Relaxed structures: Fm-3m Ag(111) on P3121 GeO2(10-11)

5 cells of Ag(111) on 1 of GeO2(10-11), with [1-21] along [1-210]; the film is strained by −1.5% and −1.9% in the plane and +1.5% along its normal. The learned potential PET-MAD placed the film on the substrate, for up to three pairs of terminations. DFT then relaxed up to 6 Å on each side of the interface, with the rest of the substrate held and the rest of the film rigid, and the same atoms of each slab alone.

The interface (Ag25Ge18O36), relaxed in r2SCAN+rVV10:
79
Lattice="4.9275 0 0 -2.4637 7.081 0 0 0 44.8" pbc="T T F"
O 1.524 1.927 6.976
O -0.445 4.033 7.685
Ge 0.605 2.662 8.127
O 2.32 5.785 8.272
Ge -1.002 5.257 8.723
O -0.179 6.808 8.821
O -0.537 1.62 9.132
Ge 1.492 7.062 9.075
O 1.402 3.348 9.612
O -1.032 4.797 10.433
O 1.804 6.716 11.029
Ge 1.156 2.746 11.205
O 2.004 1.218 11.505
Ge 2.807 5.279 11.667
O -0.425 2.464 11.892
Ge 3.618 1 12.094
O 1.726 4.053 12.237
O -1.168 5.784 13.024
O 3.76 0.464 13.735
O 1.726 2.195 14.522
Ge -1.364 5.299 14.697
O -0.559 3.769 14.987
Ge 2.727 0.869 15.082
O 1.905 5.05 15.178
Ge 1.1 3.521 15.468
O -0.737 6.625 15.643
O 3.76 1.275 16.43
O 1.296 3.035 17.141
O -0.737 4.766 17.928
Ge 3.564 0.789 18.102
O 1.905 6.341 18.392
Ge 0.264 3.441 18.488
O 1.905 0.541 18.584
Ge -1.364 6.092 18.873
O 4.19 2.115 19.048
O 1.296 3.846 19.835
O -1.168 5.607 20.546
O 4.202 0.267 21.341
Ge 1.111 3.365 21.515
O 1.922 1.844 21.81
Ge 2.734 6.021 21.896
O -0.547 3.111 21.978
Ge 3.577 1.588 22.297
O 1.746 4.689 22.447
O -1.131 6.419 23.218
O 3.78 1.087 23.956
O 1.73 2.784 24.904
Ge -1.292 5.862 24.867
O -0.457 4.364 25.168
Ge 2.816 1.489 25.356
O 1.983 5.644 25.374
O 1.846 0.071 25.872
Ge 1.152 4.132 25.92
O 3.756 1.842 26.762
Ag -0.247 3.489 28.221
Ag 4.692 0.521 28.305
Ag 2.179 4.819 28.31
Ag -0.275 6.277 28.271
Ag 2.151 2.031 28.429
Ag -1.915 6.265 30.638
Ag 3.024 0.588 30.692
Ag 0.55 2.014 30.687
Ag 3.048 3.44 30.697
Ag 0.545 4.85 30.679
Ag 1.368 0.564 33.056
Ag 3.832 1.98 33.056
Ag 1.368 3.396 33.056
Ag -1.095 4.812 33.056
Ag 1.368 6.229 33.056
Ag 4.653 0.559 35.438
Ag 2.189 1.976 35.438
Ag -0.274 3.392 35.438
Ag 2.189 4.808 35.438
Ag -0.274 6.224 35.438
Ag 3.012 0.562 37.835
Ag 0.548 1.978 37.835
Ag 3.012 3.395 37.835
Ag 0.548 4.811 37.835
Ag -1.915 6.227 37.835

The strained slab of Fm-3m Ag(111) alone (Ag25), relaxed in r2SCAN+rVV10:
25
Lattice="4.9275 0 0 -2.4637 7.081 0 0 0 23.04" pbc="T T F"
Ag 4.667 0.601 6.74
Ag 2.205 2.015 6.742
Ag -0.261 3.432 6.742
Ag 2.205 4.849 6.739
Ag -0.259 6.264 6.741
Ag 3.032 0.602 9.144
Ag 0.568 2.019 9.143
Ag 3.031 3.435 9.144
Ag 0.569 4.851 9.143
Ag -1.895 6.267 9.143
Ag 1.395 0.602 11.522
Ag 3.858 2.018 11.522
Ag 1.395 3.434 11.522
Ag -1.069 4.851 11.522
Ag 1.395 6.267 11.522
Ag 4.68 0.598 13.905
Ag 2.216 2.014 13.905
Ag -0.248 3.43 13.905
Ag 2.216 4.846 13.905
Ag -0.248 6.263 13.905
Ag 3.039 0.601 16.301
Ag 0.575 2.017 16.301
Ag 3.039 3.433 16.301
Ag 0.575 4.849 16.301
Ag -1.889 6.266 16.301
